Relaxed structures: Ia-3 Gd2O3(110) on P31c Si3N4(10-10)

1 cell of Gd2O3(110) on 2 of Si3N4(10-10), with [1-1-1] along [1-213]; the film is strained by +4.8% and +2.2% in the plane and −2.3% along its normal. The learned potential PET-MAD placed the film on the substrate, for up to three pairs of terminations. DFT then relaxed up to 6 Å on each side of the interface, with the rest of the substrate held and the rest of the film rigid, and the same atoms of each slab alone.

The strained slab of Ia-3 Gd2O3(110) alone (40 Gd and 60 O atoms), relaxed in r2SCAN+rVV10:
100
Lattice="5.6136 7.7442 0 -5.6136 7.7442 0 0 0 30.24" pbc="T T F"
O -2.601 9.4 6.649
O -1.929 5.691 6.726
Gd 4.593 7.076 6.752
O 0.273 12.982 6.818
Gd -1.378 3.564 6.94
O 3.592 9.131 6.931
Gd -1.315 11.273 6.948
O 3.09 5.616 7.046
Gd -1.092 7.781 7.091
O 0.198 9.71 7.107
O 0.366 3.481 8.22
Gd -3.746 5.732 8.263
O -5.286 7.601 8.386
O 0.706 7.247 8.514
Gd 1.839 9.278 8.484
Gd -3.781 9.387 8.559
O -2.635 3.681 8.684
Gd 1.807 5.254 8.834
O -2.32 7.604 8.911
O -2.292 11.123 8.92
Gd -0.952 3.261 10.274
O 0.303 9.601 10.284
O 0.734 13.152 10.261
O 3.335 9.031 10.411
O 3.318 5.836 10.506
Gd -0.554 7.446 10.465
Gd 5.011 7.42 10.475
O 0.68 1.718 10.624
O 0.271 5.229 10.639
Gd -0.907 11.556 10.679
O -2.276 7.329 11.976
O -2.213 3.733 12.063
Gd 1.852 9.628 12.06
O -2.606 11.126 12.191
Gd -3.739 5.487 12.289
Gd 1.873 5.487 12.289
O 0.738 7.595 12.387
Gd -3.716 9.09 12.517
O 0.348 14.987 12.517
O 0.409 11.392 12.603
Gd -0.934 7.162 13.917
O 3.433 5.731 13.964
O 3.021 9.271 13.969
Gd -1.275 3.545 14.141
O 0.416 5.154 14.086
Gd -1.31 11.289 14.143
O 0.418 1.936 14.195
O -2.574 5.569 14.309
O -2.17 9.102 14.325
Gd 4.67 7.679 14.364
O 0.418 11.192 15.678
Gd 1.888 5.753 15.764
O 0.349 7.612 15.765
O -4.88 7.255 15.89
Gd -3.742 9.358 15.992
Gd 1.875 9.358 15.992
O -2.605 11.464 16.095
O -2.217 3.362 16.219
Gd -3.753 5.22 16.218
O 3.327 7.527 16.306
Gd -0.922 11.037 17.619
O 0.3 1.873 17.66
O 0.707 5.409 17.675
Gd -0.589 7.429 17.844
Gd 5.058 7.429 17.841
O -2.286 9.04 17.789
O -2.282 5.821 17.897
O 0.723 9.447 18.014
O 0.315 12.988 18.021
Gd -0.932 3.813 18.068
O 3.345 7.355 19.318
Gd -3.764 9.65 19.406
O -2.233 11.502 19.382
Gd -3.73 5.487 19.63
Gd 1.875 5.488 19.604
O 3.011 11.116 19.575
O -4.841 7.602 19.707
Gd 1.929 9.06 19.825
O 0.388 7.246 19.888
O 0.399 3.678 19.959
O -2.49 9.296 21.234
O -2.145 5.756 21.317
Gd 4.76 7.166 21.27
O 0.407 12.936 21.359
Gd -1.253 11.329 21.468
Gd -1.339 3.561 21.599
O 3.063 5.565 21.566
O 0.432 9.667 21.561
O 3.43 9.095 21.686
Gd -0.848 7.646 21.846
O 0.478 3.516 22.891
O -5.097 7.659 22.886
Gd -3.635 5.87 22.957
Gd -3.622 9.331 23.093
Gd 1.873 9.377 23.103
O 0.99 7.254 23.181
O 2.596 11.448 23.234
Gd 1.836 5.101 23.256
O -2.319 11.207 23.404
O -2.349 7.581 23.482

The interface (40 Gd, 96 N, 60 O and 72 Si atoms), relaxed in r2SCAN+rVV10:
268
Lattice="5.6136 7.7442 0 -5.6136 7.7442 0 0 0 50.4" pbc="T T F"
Si -0.043 0.753 6.565
Si -0.043 8.497 6.565
N -4.016 8.797 6.707
N 1.598 8.797 6.707
N 2.188 3.832 6.842
N 2.188 11.576 6.842
N -1.338 9.376 7.037
N 4.275 9.376 7.037
N 0.08 6.882 7.056
N 0.08 14.626 7.056
Si -2.974 10.081 7.189
Si 2.639 10.081 7.189
N -2.663 6.314 7.413
N 2.951 6.314 7.413
Si -3.933 7.311 7.667
Si 1.681 7.311 7.667
Si -2.955 4.718 8.157
Si 2.658 4.718 8.157
Si -1.159 6.425 8.176
Si 4.455 6.425 8.176
N -1.267 4.861 8.852
Si -1.208 9.325 8.855
Si 4.406 9.325 8.855
N -1.267 12.605 8.852
N -2.721 10.049 9.006
N 2.893 10.049 9.006
N 0.167 2.43 9.344
N -4.028 7.73 9.337
N 1.585 7.73 9.337
N 0.167 10.174 9.344
N -1.152 7.704 9.35
N 4.462 7.704 9.35
N 1.467 4.974 9.47
N 1.467 12.718 9.47
Si -0.031 4.106 9.782
Si -0.031 11.85 9.782
Si -4.014 9.356 9.868
Si 1.6 9.355 9.868
Si -3.997 6.413 10.42
Si 1.617 6.413 10.42
Si -1.172 7.4 11.023
Si 4.442 7.4 11.023
N -2.595 6.502 11.419
N 0.223 6.506 11.442
N 3.018 6.502 11.419
N 0.223 14.25 11.442
N -0.316 3.872 11.514
N -0.316 11.616 11.514
N -4.083 9.431 11.589
N 1.53 9.431 11.589
N -1.277 8.902 11.895
N 4.337 8.902 11.895
Si -0.001 2.301 12.165
Si -0.001 10.045 12.165
Si -0.001 5.221 12.549
Si -0.001 12.966 12.549
Si -2.808 9.093 12.715
Si 2.806 9.093 12.715
Si -2.808 6.173 13.099
Si 2.806 6.173 13.099
N 1.53 5.03 13.369
N 1.53 12.774 13.369
N -1.277 5.559 13.674
N -3.123 7.744 13.75
N 2.491 7.744 13.75
N -1.277 13.303 13.674
N 0.218 2.664 13.851
N -2.589 10.372 13.872
N 0.218 10.409 13.851
N 3.025 10.372 13.872
Si 1.64 3.558 14.286
Si 1.64 11.303 14.286
Si -1.166 2.557 14.864
Si -1.166 10.301 14.864
Si -1.166 5.501 15.407
Si -2.808 7.966 15.436
Si 2.806 7.966 15.436
Si -1.166 13.245 15.407
N -1.277 8.772 15.68
N 4.337 8.772 15.68
N -1.163 3.872 15.985
N 1.644 3.872 15.985
N -2.589 6.324 15.964
N 0.218 6.324 16.006
N 3.025 6.324 15.964
N -1.163 11.616 15.985
N 1.644 11.616 15.985
N 0.218 14.068 16.006
N -4.083 8.772 16.29
N 1.53 8.772 16.29
Si -0.001 0.222 16.535
Si -0.001 7.966 16.535
Si -3.973 5.501 16.563
Si 1.64 5.501 16.563
Si 1.64 2.557 17.107
Si 1.64 10.301 17.107
Si -1.166 3.558 17.685
Si -1.166 11.303 17.685
N 0.218 2.628 18.098
N -2.589 10.409 18.119
N 0.218 10.372 18.098
N 3.024 10.409 18.119
N -0.316 7.744 18.221
N 5.298 7.744 18.221
N 1.53 5.559 18.296
N 1.53 13.303 18.296
N -1.277 5.03 18.601
N -1.277 12.774 18.601
Si -0.001 6.173 18.872
Si -0.001 13.917 18.872
Si -0.001 1.349 19.256
Si -0.001 9.093 19.256
Si -2.808 5.221 19.421
Si 2.806 5.221 19.421
Si -2.808 10.045 19.805
Si 2.806 10.045 19.805
N -4.083 8.902 20.076
N 1.53 8.902 20.076
N -1.264 9.434 20.396
N 4.335 9.439 20.352
N 2.543 3.885 20.501
N 3.038 6.51 20.548
N 2.48 11.625 20.475
N -2.583 6.502 20.56
N 0.219 6.509 20.55
N 0.216 14.266 20.556
Si -3.972 7.42 20.967
Si 1.638 7.399 20.979
Si -1.169 6.408 21.563
Si 4.435 6.475 21.567
Si -1.147 1.675 22.071
Si -1.182 9.344 22.126
Si -2.837 4.119 22.181
Si 2.839 4.133 22.215
N -1.289 4.916 22.423
N -1.301 12.775 22.548
N 0.228 2.524 22.617
N -3.966 7.786 22.627
N 3.022 10.198 22.626
N -1.185 7.697 22.687
N 1.649 7.659 22.665
N 4.448 7.809 22.651
N -2.567 10.213 22.698
N 0.162 10.048 22.93
N 1.557 4.897 23.13
N 1.605 12.699 23.144
Si 1.698 9.285 23.157
Si -4.009 9.41 23.163
Si -0.017 4.119 23.319
Si -3.923 6.555 23.842
Si -0.06 12.54 23.776
Si 1.591 6.444 23.953
Si 4.461 7.388 24.333
Si -1.129 7.317 24.383
N 0.154 14.105 24.586
Si -0.056 10.022 24.679
N -0.435 3.807 24.919
N -4.127 9.399 24.906
N 1.561 9.378 24.912
N 0.217 6.52 24.964
N 2.912 6.93 24.963
N -2.732 6.999 24.982
N -0.408 11.565 25.125
N -1.159 8.875 25.298
N 4.456 8.78 25.369
Si -0.028 2.313 25.491
Si 2.791 8.52 25.744
Si -2.829 8.62 25.709
Gd -0.072 4.786 26.98
O 0.017 2.517 27.149
Gd 0.204 7.852 27.214
O 2.415 8.759 27.319
O -3.056 8.86 27.281
Gd -0.12 12.128 27.32
O -1.422 6.368 27.552
O -0.731 14.063 27.571
Gd -5.275 8.145 27.78
O 1.432 6.088 27.853
O 1.524 12.049 28.902
O -0.475 8.809 29.033
Gd 3.06 10.183 29.027
O -1.591 11.759 28.95
Gd 3.244 6.25 29.109
Gd -2.469 5.955 29.32
O -1.123 4.082 29.376
O 4.386 8.415 29.396
Gd -2.503 9.729 29.395
O -3.908 7.691 29.509
O 1.651 6.331 30.794
O 1.806 9.906 30.828
Gd 0.126 11.711 30.794
O 1.362 2.506 30.913
Gd 0.209 0.396 31.123
Gd 0.24 8.125 31.066
O -0.943 13.74 31.126
Gd 0.241 4.517 31.211
O -1.312 6.412 31.232
O -1.252 10.004 31.377
Gd 3.016 6.487 32.673
O -3.82 7.906 32.714
O 1.386 12.115 32.729
O 4.38 8.483 32.842
Gd -2.964 10.095 32.894
Gd 2.682 10.095 32.897
O -1.238 3.959 32.951
O 1.778 4.535 33.074
Gd -2.588 5.966 33.122
O 1.371 8.077 33.068
O -1.244 10.195 34.434
O 4.307 6.046 34.522
Gd -5.372 7.896 34.519
Gd 0.221 4.292 34.747
O -0.914 6.398 34.65
Gd 0.219 12.037 34.748
O 1.355 2.184 34.846
Gd 0.197 8.434 34.976
O 1.746 10.281 34.976
O -3.929 6.132 35.062
O -1.339 4.049 36.422
O 4.686 8.253 36.427
Gd -2.586 10.362 36.375
O 1.677 4.625 36.545
Gd -2.209 6.235 36.602
Gd 3.368 6.235 36.599
O 1.676 7.844 36.653
O -1.35 8.421 36.783
Gd 3.037 9.845 36.822
O -0.946 11.955 36.767
O -3.938 6.332 38.137
Gd 0.206 4.027 38.223
O -3.869 9.912 38.224
O 1.36 10.269 38.348
Gd 0.219 0.422 38.451
Gd 0.222 8.165 38.45
O -0.915 6.06 38.553
O 4.311 6.417 38.678
Gd 0.233 12.304 38.676
O -1.234 2.252 38.765
Gd -2.617 6.491 40.021
O 1.424 4.402 40.064
O 1.809 7.888 40.058
O -1.23 8.529 40.186
Gd -2.915 10.102 40.22
Gd 2.642 10.128 40.234
O -1.25 11.707 40.292
Gd 3.039 5.935 40.421
O -4.246 8.095 40.441
O 1.777 12.283 40.405
O -1.213 6.059 41.734
O -1.203 2.555 41.753
Gd 0.292 7.929 41.852
O -0.858 14.105 41.977
Gd 0.256 4.329 42.119
O 1.384 9.921 42.151
Gd 0.267 11.961 42.195
O 1.75 2.554 42.286
Gd 0.237 0.676 42.41
O 1.743 6.151 42.46
O 1.91 12.384 43.536
O -0.984 8.268 43.6
Gd 3.204 10.474 43.555
Gd -2.212 6.202 43.678
Gd 3.501 6.247 43.692
O -1.5 11.803 43.722
O -3.765 7.925 43.807
Gd -2.468 9.738 43.848
O 4.015 8.372 43.913
O -0.934 4.349 43.98

The strained slab of Ia-3 Gd2O3(110) alone (40 Gd and 60 O atoms), relaxed in r2SCAN+rVV10:
100
Lattice="5.6136 7.7442 0 -5.6136 7.7442 0 0 0 30.24" pbc="T T F"
O -1.189 2.475 6.64
O -1.258 6.109 6.714
Gd 0.223 7.767 6.856
O -0.542 14.098 6.904
Gd 0.094 4.239 7.033
O 1.105 9.899 6.981
Gd 0.202 12.021 7.034
Gd 0.118 0.761 7.182
O 1.596 2.567 7.247
O 1.576 6.181 7.291
Gd 2.937 10.289 8.328
O -1.342 11.757 8.493
Gd 3.419 6.21 8.592
O -0.974 8.203 8.595
O 1.634 12.313 8.61
Gd -2.284 6.228 8.703
O -3.943 7.843 8.811
O 4.24 8.4 8.849
O -1.036 4.191 8.912
Gd -2.664 9.816 8.915
O 1.682 6.317 10.248
O 1.72 9.898 10.319
Gd 0.179 11.721 10.373
O 1.315 2.504 10.48
Gd 0.203 0.389 10.571
Gd 0.219 8.137 10.588
O -0.922 13.779 10.63
Gd 0.229 4.551 10.789
O -1.303 6.391 10.795
O -1.244 10.006 10.877
Gd 3.014 6.471 12.174
O -3.822 7.891 12.215
O 1.384 12.1 12.23
O 4.377 8.468 12.343
Gd -2.967 10.079 12.396
Gd 2.68 10.08 12.398
O -1.241 3.943 12.452
O 1.776 4.52 12.575
Gd -2.591 5.951 12.623
O 1.369 8.061 12.569
O -1.246 10.179 13.936
O 4.304 6.03 14.023
Gd -5.375 7.88 14.02
Gd 0.218 4.277 14.248
O -0.917 6.382 14.151
Gd 0.217 12.021 14.249
O 1.353 2.169 14.347
Gd 0.194 8.418 14.477
O 1.744 10.265 14.477
O -3.931 6.116 14.563
O -1.342 4.033 15.923
O 4.683 8.238 15.929
Gd -2.588 10.346 15.877
O 1.675 4.61 16.046
Gd -2.212 6.219 16.103
Gd 3.366 6.219 16.1
O 1.674 7.828 16.154
O -1.353 8.406 16.285
Gd 3.035 9.829 16.323
O -0.949 11.939 16.269
O -3.94 6.316 17.638
Gd 0.203 4.011 17.724
O -3.871 9.897 17.725
O 1.357 10.253 17.849
Gd 0.216 0.406 17.952
Gd 0.22 8.15 17.951
O -0.917 6.045 18.054
O 4.308 6.402 18.179
Gd 0.23 12.289 18.178
O -1.236 2.237 18.266
Gd -2.619 6.475 19.522
O 1.421 4.386 19.566
O 1.806 7.872 19.559
O -1.232 8.513 19.687
Gd -2.917 10.086 19.721
Gd 2.639 10.113 19.735
O -1.252 11.692 19.793
Gd 3.037 5.919 19.922
O -4.248 8.08 19.942
O 1.774 12.267 19.906
O -1.216 6.043 21.235
O -1.206 2.539 21.254
Gd 0.29 7.913 21.353
O -0.861 14.089 21.478
Gd 0.253 4.313 21.62
O 1.381 9.905 21.653
Gd 0.265 11.945 21.696
O 1.747 2.539 21.787
Gd 0.235 0.66 21.912
O 1.74 6.135 21.961
O 1.907 12.368 23.037
O -0.986 8.253 23.102
Gd 3.201 10.458 23.056
Gd -2.214 6.187 23.179
Gd 3.499 6.231 23.193
O -1.502 11.788 23.224
O -3.768 7.91 23.308
Gd -2.471 9.722 23.349
O 4.012 8.356 23.414
O -0.937 4.333 23.482

The interface (40 Gd, 96 N, 60 O and 72 Si atoms), relaxed in r2SCAN+rVV10:
268
Lattice="5.6136 7.7442 0 -5.6136 7.7442 0 0 0 51.84" pbc="T T F"
N 0.843 6.242 6.804
N 0.843 13.987 6.804
N -4.096 9.035 6.988
N 1.518 9.035 6.988
N -2.829 3.973 7.386
N 2.784 3.973 7.386
Si -4.936 7.752 7.495
Si 0.678 7.752 7.495
Si -3.775 5.329 7.687
Si 1.839 5.329 7.687
Si 1.753 2.566 7.997
Si 1.753 10.31 7.997
Si -1.454 3.574 8.655
Si -1.454 11.318 8.655
N 0.137 2.799 8.892
N 0.137 10.543 8.892
N -0.168 7.744 9.038
N 5.445 7.744 9.038
N -2.599 10.151 9.194
N 3.015 10.151 9.194
N 1.544 5.553 9.361
N 1.544 13.297 9.361
N -1.34 5.07 9.559
N -1.34 12.814 9.559
Si -0.017 6.179 9.815
Si -0.017 13.924 9.815
Si -0.034 1.431 10.083
Si -0.034 9.175 10.083
Si -2.817 5.232 10.478
Si 2.796 5.232 10.478
Si -2.828 9.982 10.844
Si 2.785 9.982 10.844
N -4.171 8.925 11.057
N 1.443 8.925 11.057
N -1.266 9.395 11.344
N 4.348 9.395 11.344
N 2.494 3.848 11.448
N 2.494 11.592 11.448
N 0.181 6.541 11.502
N 0.181 14.285 11.502
N -2.62 6.516 11.597
N 2.994 6.516 11.597
Si -4.027 7.454 11.959
Si 1.587 7.454 11.959
Si -1.166 6.429 12.544
Si 4.447 6.429 12.544
Si -1.166 1.629 13.088
Si -2.808 4.094 13.116
Si 2.806 4.094 13.116
Si -1.166 9.373 13.088
N -1.277 4.9 13.361
N -1.277 12.644 13.361
N -2.589 10.196 13.645
N 3.024 10.196 13.645
N 0.218 2.452 13.687
N -3.97 7.744 13.666
N -1.163 7.744 13.666
N 1.644 7.744 13.666
N 4.45 7.744 13.666
N 0.218 10.196 13.687
N 1.53 4.9 13.971
N 1.53 12.644 13.971
Si -0.001 4.094 14.215
Si -3.973 9.373 14.244
Si 1.64 9.373 14.244
Si -0.001 11.838 14.215
Si -3.973 6.429 14.787
Si 1.64 6.429 14.787
Si -1.166 7.431 15.365
Si 4.447 7.431 15.365
N -2.589 6.536 15.8
N 0.218 6.5 15.779
N 3.024 6.536 15.8
N 0.218 14.244 15.779
N -0.316 3.872 15.901
N -0.316 11.616 15.901
N -4.083 9.431 15.977
N 1.53 9.431 15.977
N -1.277 8.902 16.282
N 4.337 8.902 16.282
Si -0.001 2.301 16.552
Si -0.001 10.045 16.552
Si -0.001 5.221 16.936
Si -0.001 12.966 16.936
Si -2.808 9.093 17.102
Si 2.806 9.093 17.102
Si -2.808 6.173 17.486
Si 2.806 6.173 17.486
N 1.53 5.03 17.756
N 1.53 12.774 17.756
N -1.277 5.559 18.061
N -3.123 7.744 18.137
N 2.491 7.744 18.137
N -1.277 13.303 18.061
N 0.218 2.664 18.239
N 0.218 10.409 18.239
N -2.589 10.372 18.26
N 3.025 10.372 18.26
Si 1.64 3.558 18.673
Si 1.64 11.303 18.673
Si -1.166 2.557 19.251
Si -1.166 10.301 19.251
Si -1.166 5.501 19.794
Si -2.808 7.966 19.823
Si 2.806 7.966 19.823
Si -1.166 13.245 19.794
N -1.277 8.772 20.067
N 4.337 8.772 20.067
N -1.163 3.872 20.372
N 1.644 3.872 20.372
N -2.589 6.324 20.352
N 0.218 6.324 20.393
N 3.025 6.324 20.352
N -1.163 11.616 20.372
N 1.644 11.616 20.372
N 0.218 14.068 20.393
N -4.083 8.772 20.678
N 1.53 8.772 20.678
Si -0.001 0.222 20.922
Si -0.001 7.966 20.922
Si -3.973 5.501 20.951
Si 1.64 5.501 20.951
Si 1.596 2.57 21.475
Si 1.602 10.311 21.486
Si -1.238 3.618 22.094
Si -1.229 11.299 22.063
N 0.147 2.64 22.424
N 0.159 10.354 22.444
N -2.687 10.474 22.526
N 2.941 10.479 22.544
N -0.286 7.706 22.598
N 5.325 7.701 22.582
N 1.516 5.506 22.741
N 1.545 13.227 22.697
N -1.342 12.774 22.93
N -1.322 5.054 23.077
Si -0.017 13.826 23.166
Si -0.003 6.16 23.342
Si -0.051 1.356 23.521
Si -0.028 9.072 23.588
Si 2.823 5.255 23.91
Si -2.852 5.22 23.975
Si -2.868 10.14 24.205
Si 2.719 10.098 24.222
N -4.199 9.009 24.489
N 1.434 8.979 24.538
N -1.378 9.39 24.584
N 4.259 9.371 24.601
N 0.182 14.035 24.825
N 3.04 6.662 24.919
N 0.156 6.574 25.021
N 2.739 3.911 25.087
N -2.773 6.595 25.093
N 2.665 11.588 25.08
Si -4.259 7.458 25.3
Si 1.597 7.476 25.476
Si 4.484 6.519 25.922
Si -1.296 6.57 26.097
Si -0.911 1.474 26.188
Si -1.141 9.354 26.238
N 0.046 0.149 26.611
Si -2.342 3.917 26.795
Si -2.12 11.79 26.831
N -1.26 7.966 27.04
N -1.302 5.209 27.064
O 1.689 7.715 27.068
N -0.852 10.687 27.108
N -1.441 13.303 27.212
N -1.408 2.506 27.309
O 2.291 3.642 27.898
O 2.035 11.57 27.868
Gd 0.803 5.481 28.385
Gd 0.859 13.459 28.467
Gd 0.726 1.92 28.554
Gd 0.452 9.076 28.622
O -3.896 7.722 28.885
O -0.063 7.132 29.381
O 0.022 3.854 29.529
Gd -2.106 3.301 29.951
O -0.664 13.321 30.005
O -0.687 1.314 30.088
Gd -2.123 7.355 30.199
O -1.197 9.512 30.166
O -3.355 5.26 30.302
O 1.97 9.258 30.324
O 2.095 5.622 30.433
Gd 3.475 7.367 30.352
Gd -2.102 11.565 30.477
Gd 0.663 13.445 31.888
O -1.147 3.502 31.972
O -0.636 7.12 32.029
Gd 0.28 1.561 32.136
O 1.961 3.154 32.083
O -3.667 7.666 32.065
Gd 0.201 9.239 32.08
Gd 0.554 5.124 32.156
O -0.66 11.473 32.229
O 4.55 7.272 32.254
O 1.923 9.351 33.613
O -3.753 5.203 33.701
Gd -2.205 7.053 33.698
O 2.253 5.555 33.829
Gd -2.228 3.45 33.927
Gd -2.226 11.194 33.926
O -1.091 9.085 34.025
O -0.701 1.694 34.155
O -0.762 5.289 34.241
Gd 3.363 7.591 34.155
O 1.828 3.206 35.601
O -3.374 7.41 35.606
Gd 0.581 9.519 35.554
O -0.769 11.527 35.724
Gd 0.957 5.392 35.781
O 4.843 7.001 35.832
Gd 0.921 13.136 35.778
O 2.22 11.112 35.947
Gd 0.591 1.258 36.001
O 1.816 7.579 35.962
O -0.771 5.489 37.316
O -0.702 9.069 37.403
Gd -2.241 10.928 37.401
O -1.087 1.682 37.527
Gd -2.228 7.323 37.63
Gd 3.389 7.322 37.629
O 2.252 5.217 37.732
Gd -2.214 3.717 37.855
O -3.75 5.574 37.856
O -3.68 9.154 37.944
Gd 0.569 5.644 39.257
O 4.96 7.063 39.298
O -1.06 11.272 39.313
O 1.933 7.641 39.426
Gd 0.202 1.508 39.478
Gd 0.236 9.252 39.481
O 1.929 10.86 39.535
O -0.668 3.692 39.658
O -1.076 7.234 39.652
Gd 0.579 12.867 39.706
O 1.88 5.179 41.019
Gd 3.411 7.031 41.044
O -3.699 9.326 40.955
O -3.364 5.565 41.213
Gd -2.228 11.193 41.242
Gd -2.237 3.45 41.268
O 4.488 9.079 41.345
Gd -2.282 7.621 41.462
O -0.742 9.435 41.525
O -0.752 13.003 41.597
Gd 0.501 1.771 42.907
O 2.137 7.385 42.871
O -0.76 3.745 42.996
O 1.792 10.925 42.955
Gd 0.9 5.352 43.105
O 2.198 3.372 43.203
O -0.785 7.014 43.199
Gd 0.986 13.12 43.236
O -3.783 7.586 43.323
Gd 0.495 9.035 43.484
O -0.87 1.278 44.523
O -0.832 13.165 44.529
Gd 3.282 10.81 44.594
Gd -2.227 7.303 44.74
Gd 3.269 7.35 44.73
O -1.343 9.427 44.819
O -2.949 5.232 44.871
Gd -2.189 11.58 44.894
O 1.966 5.474 45.041
O 1.996 9.099 45.119
